Relaxed structures from a DFT study of these cases:
- methanethiol adsorbed on amorphous Si3N4 with 4.3 NH2 and 4.3 NH per nm²
- the reaction MeSH → SMe* + H* (by S-H scission, opening one of the surface's Si-N bonds; MeSH = methanethiol) on amorphous Si3N4 with 4.3 NH2 and 4.3 NH per nm²
- the reaction NH2* + MeSH → SMe* + NH3 (MeSH = methanethiol) on amorphous Si3N4 with 4.3 NH2 and 4.3 NH per nm²

They can include metastable forms and reference structures, such as a clean host or a free molecule. Learned potentials proposed many of the starting structures, and made any amorphous part.

A slab (CH29N45SSi31), relaxed in r2SCAN+rVV10 with the first 39 atoms held:
107
Lattice="10.7284 0 0 0.5929 10.8538 0 0 0 27.5" pbc="T T F"
H 2.188 4.547 6
H 5.754 2.33 6.18
H 10.494 4.26 6.169
H 3.997 7.335 6.398
H 6.981 8.052 6.418
H 3.483 2.948 6.589
H 6.258 10.457 6.727
H 5.228 4.858 6.786
Si 1.007 4.578 6.898
H 1.956 8.568 7.009
H 10.335 1.802 7.178
N 3.734 6.919 7.282
Si 5.192 1.868 7.478
N 3.711 2.662 7.536
N 8.811 6.255 7.483
H 2.967 10.382 7.474
N 5.474 0.144 7.553
H 8.732 0.884 7.606
H 11.187 8.916 7.608
N 0.959 6.191 7.706
Si 7.428 7.49 7.714
N 8.138 0.096 7.828
Si 4.791 5.75 7.882
Si 2.231 7.385 7.867
N 10.335 8.554 8.019
N 1.193 3.546 8.276
Si 10.277 6.88 8.401
N 3.258 10.443 8.433
Si 10.619 2.415 8.501
N 6.178 6.616 8.522
Si 6.696 0.455 8.708
N 6.376 2.136 8.84
Si 2.89 3.427 8.774
Si 9.291 9.658 8.783
Si 8.696 4.95 8.914
N 7.897 8.588 8.904
N 9.094 3.269 8.985
N 3.942 4.813 9.137
N 2.371 7.853 9.543
Si 2.261 0.795 9.617
N 0.538 1.138 9.566
Si 3.485 9.26 9.628
Si 7.498 3.029 9.837
N 9.801 5.958 9.784
N 7.272 4.74 9.889
N 3.077 2.261 9.998
N 4.979 8.625 9.999
Si 6.638 8.917 10.038
Si 6.424 6.199 10.216
N 7.101 10.531 10.345
N 9.644 10.518 10.316
Si 3.918 5.097 10.824
N 3.428 10.558 10.807
Si 10.524 0.264 10.899
Si 1.959 7.07 11.095
N 7.034 7.591 11.098
N 5.013 6.282 11.248
N 2.292 5.348 11.269
Si 10.038 5.743 11.446
N 7.791 2.462 11.458
Si 8.423 10.335 11.512
Si 3.651 2.448 11.624
N 4.626 3.794 11.605
Si 4.702 7.942 11.614
N 0.965 9.682 11.614
N 11.103 7.061 11.737
N 10.529 4.111 11.821
N 3.033 7.986 12.145
N 4.74 1.27 12.246
N 10.477 1.354 12.277
Si 9.438 2.777 12.277
Si 4.38 10.704 12.26
Si 1.46 4.267 12.393
Si 10.635 8.571 12.421
N 8.957 8.863 12.375
Si 6.454 1.777 12.543
H 5.09 4.013 12.482
N 8.719 6.019 12.5
Si 7.919 7.508 12.54
N 2.211 2.692 12.576
N 5.258 9.275 12.589
Si 2.139 9.358 12.844
N 7.385 0.389 12.897
Si 1.268 1.384 13.221
H 8.589 5.339 13.239
N 2.94 10.826 13.312
H 5.774 9.118 13.448
H 7.895 10.691 13.737
N 6.204 2.887 13.822
N 9.035 3.202 13.915
N 1.498 5.021 13.937
N 0.86 8.79 13.87
H 1.847 5.962 14.025
N 7.039 7.631 14.034
H 6.992 3.391 14.203
H 6.424 6.859 14.263
H 9.817 3.658 14.375
H 8.756 2.422 14.498
H 5.464 2.707 14.482
H 0.941 8.118 14.618
H 1.617 4.47 14.772
H 7.625 7.82 14.837
S 0.759 1.8 15.269
H 3.079 2.48 15.483
H 2.872 0.736 15.786
C 2.447 1.723 15.951
H 2.369 1.926 17.018
